Relaxed crystal structures

CuWCl6 (R3), relaxed in r2SCAN+rVV10:
{"group": "R3", "cell": {"a": 6.158, "c": 17.009}, "sites": [["W", "3a", 0, 0, 0], ["Cu", "3a", 0, 0, 0.4245], ["Cl", "9b", 0.3123, 0.0131, 0.0885], ["Cl", "9b", 0.6857, -0.003, 0.9286]]}

Na5Cu2Cl8 (Immm), relaxed in r2SCAN+rVV10:
{"group": "Immm", "cell": {"a": 7.663, "b": 7.722, "c": 11.001}, "sites": [["Cu", "2a", 0, 0, 0], ["Cu", "2c", 0.5, 0.5, 0], ["Na", "2b", 0, 0.5, 0.5], ["Na", "8k", 0.25, 0.25, 0.25], ["Cl", "8n", 0.2108, 0.2131, 0], ["Cl", "4i", 0, 0, 0.3042], ["Cl", "4j", 0.5, 0, 0.244]]}

K4Cu3Cl8 (I4/mmm), relaxed in r2SCAN+rVV10:
{"group": "I4/mmm", "cell": {"a": 10.036, "c": 7.833}, "sites": [["K", "8f", 0.25, 0.25, 0.25], ["Cu", "2a", 0, 0, 0], ["Cu", "4c", 0, 0.5, 0], ["Cl", "8i", 0.2287, 0, 0], ["Cl", "8j", 0.2152, 0.5, 0]]}

K5Cu2Cl8 (Immm), relaxed in r2SCAN+rVV10:
{"group": "Immm", "cell": {"a": 8.53, "b": 8.662, "c": 12.059}, "sites": [["Cu", "2a", 0, 0, 0], ["Cu", "2c", 0.5, 0.5, 0], ["K", "2b", 0, 0.5, 0.5], ["K", "8k", 0.25, 0.25, 0.25], ["Cl", "8n", 0.1884, 0.1873, 0], ["Cl", "4i", 0, 0, 0.325], ["Cl", "4j", 0.5, 0, 0.2466]]}

K4Cu3Cl8 (Cmmm), relaxed in r2SCAN+rVV10:
{"group": "Cmmm", "cell": {"a": 10.092, "b": 10.127, "c": 7.815}, "sites": [["Cu", "2a", 0, 0, 0], ["Cu", "2d", 0, 0, 0.5], ["Cu", "2c", 0.5, 0, 0.5], ["K", "8m", 0.25, 0.25, 0.2484], ["Cl", "4g", 0.227, 0, 0], ["Cl", "4i", 0, 0.2246, 0], ["Cl", "4h", 0.2093, 0, 0.5], ["Cl", "4j", 0, 0.2911, 0.5]]}

CuZrCl6 (C2), relaxed in r2SCAN:
{"group": "C2", "cell": {"a": 6.613, "b": 10.509, "c": 6.711, "beta": 112.18}, "sites": [["Zr", "2a", 0, 0.189, 0], ["Cu", "2a", 0, 0.8431, 0], ["Cl", "4c", 0.2005, -0.0001, 0.2271], ["Cl", "4c", 0.2574, 0.1882, 0.8012], ["Cl", "4c", 0.2564, 0.83, 0.7432]]}

CuTeCl6 (C2), relaxed in r2SCAN:
{"group": "C2", "cell": {"a": 6.685, "b": 10.916, "c": 6.71, "beta": 113.45}, "sites": [["Te", "2a", 0, 0.197, 0], ["Cu", "2a", 0, 0.857, 0], ["Cl", "4c", 0.2114, 1.0007, 0.2377], ["Cl", "4c", 0.2592, 0.2051, 0.7968], ["Cl", "4c", 0.2601, 0.8444, 0.7482]]}

CuThCl6 (C2), relaxed in r2SCAN:
{"group": "C2", "cell": {"a": 6.872, "b": 11.035, "c": 6.868, "beta": 111.74}, "sites": [["Th", "2a", 0, 0.192, 0], ["Cu", "2a", 0, 0.8469, 0], ["Cl", "4c", 0.2074, 0.9928, 0.2232], ["Cl", "4c", 0.2769, 0.1984, 0.7954], ["Cl", "4c", 0.241, 0.8433, 0.7392]]}

K2CuCl4 (I4/mmm), relaxed in r2SCAN:
{"group": "I4/mmm", "cell": {"a": 7.102, "c": 8.104}, "sites": [["Cu", "2a", 0, 0, 0], ["K", "4d", 0, 0.5, 0.25], ["Cl", "8h", 0.2265, 0.2265, 0]]}

CuZrCl6 (C2), relaxed in r2SCAN+rVV10:
{"group": "C2", "cell": {"a": 6.479, "b": 10.399, "c": 6.437, "beta": 112.7}, "sites": [["Zr", "2a", 0, 0.189, 0], ["Cu", "2a", 0, 0.8429, 0], ["Cl", "4c", 0.2133, 0.0006, 0.2365], ["Cl", "4c", 0.2551, 0.1857, 0.7871], ["Cl", "4c", 0.2513, 0.8349, 0.7365]]}
